Relaxed surfaces of AlGa2Ge3As3O18 (P312)

Miller indices refer to the conventional cell with roughly a = 4.8 Å, c = 12.8 Å. A slab's termination, or an adsorbate's site, needn't be the most stable one. Unless it was free, the lattice is the bulk crystal's, which may come from another functional.

A (0001) slab (4 Al, 12 As, 8 Ga, 12 Ge and 72 O atoms), relaxed in r2SCAN+rVV10 with the first 58 atoms held:
108
Lattice="4.7544 0 0 0 8.2348 0 0 0 39.4441" pbc="T T F"
As 2.377 1.372 13.346
Ge 0 2.745 13.346
As 0 5.49 13.346
Ge 2.377 6.862 13.346
O 3.091 0.029 14.357
O 0.857 1.426 14.357
O 3.183 2.663 14.357
O 0.714 4.147 14.357
O 3.234 5.543 14.357
O 0.806 6.78 14.357
Ga 0 0 15.491
Ga 2.377 4.117 15.491
O 1.673 0.028 16.619
O 3.893 1.435 16.619
O 1.565 2.654 16.619
O 4.05 4.146 16.619
O 1.516 5.552 16.619
O 3.942 6.772 16.619
As 2.377 1.372 17.632
Ge 0 2.745 17.637
As 0 5.49 17.632
Ge 2.377 6.862 17.637
O 3.131 0.03 18.633
O 0.838 1.39 18.633
O 3.163 2.697 18.633
O 0.754 4.148 18.633
O 3.215 5.508 18.633
O 0.785 6.814 18.633
Al 0 0 19.722
Al 2.377 4.117 19.722
O 1.623 0.03 20.811
O 3.917 1.39 20.811
O 1.592 2.697 20.811
O 4 4.148 20.811
O 1.54 5.508 20.811
O 3.969 6.814 20.811
As 2.377 1.372 21.812
Ge 0 2.745 21.808
As 0 5.49 21.812
Ge 2.377 6.862 21.808
O 3.081 0.028 22.825
O 0.861 1.435 22.825
O 3.189 2.654 22.825
O 0.704 4.146 22.825
O 3.238 5.552 22.825
O 0.812 6.772 22.825
Ga 0 0 23.953
Ga 2.377 4.117 23.953
O 1.663 0.029 25.087
O 3.898 1.426 25.087
O 1.571 2.663 25.087
O 4.04 4.147 25.087
O 1.52 5.543 25.087
O 3.948 6.78 25.087
As 2.377 1.372 26.098
Ge 0 2.745 26.098
As 0 5.49 26.098
Ge 2.377 6.862 26.098
O 1.699 0.026 7.998
O 3.881 1.434 7.96
O 1.52 2.588 7.979
O 4.068 4.148 7.956
O 1.454 5.624 7.999
O 3.92 6.767 7.973
Al 0.004 8.228 8.625
As 2.37 1.456 8.937
Ge 0.003 2.82 8.912
As 4.746 5.406 8.896
Ge 2.366 6.781 8.978
O 3.242 0.029 9.923
O 0.768 1.285 9.956
O 3.185 2.655 10.032
O 3.241 5.543 10.045
O 0.724 6.96 9.969
O 0.72 4.146 10.064
Ga 2.385 4.119 11.108
Ga 0.005 8.231 11.351
O 1.7 0.029 12.319
O 3.894 1.428 12.341
O 1.562 2.634 12.316
O 4.035 4.147 12.342
O 1.507 5.571 12.316
O 3.94 6.779 12.344
O 3.097 0.03 27.102
O 0.871 1.454 27.128
O 3.191 2.661 27.1
O 0.677 4.147 27.125
O 3.238 5.545 27.104
O 0.815 6.752 27.128
Ga 2.373 4.114 28.093
Ga 4.747 0.002 28.336
O 1.657 0.029 29.38
O 3.891 1.425 29.399
O 3.946 6.773 29.412
O 1.653 2.843 29.476
O 3.889 4.146 29.521
O 1.609 5.402 29.488
As 2.386 1.288 30.548
Ge 0.011 2.663 30.466
As 0.008 5.573 30.507
Ge 2.375 6.938 30.532
Al 2.373 4.111 30.819
O 0.923 1.507 31.445
O 0.678 4.144 31.446
O 3.063 0.03 31.488
O 3.212 2.649 31.471
O 3.25 5.551 31.484
O 0.857 6.705 31.465
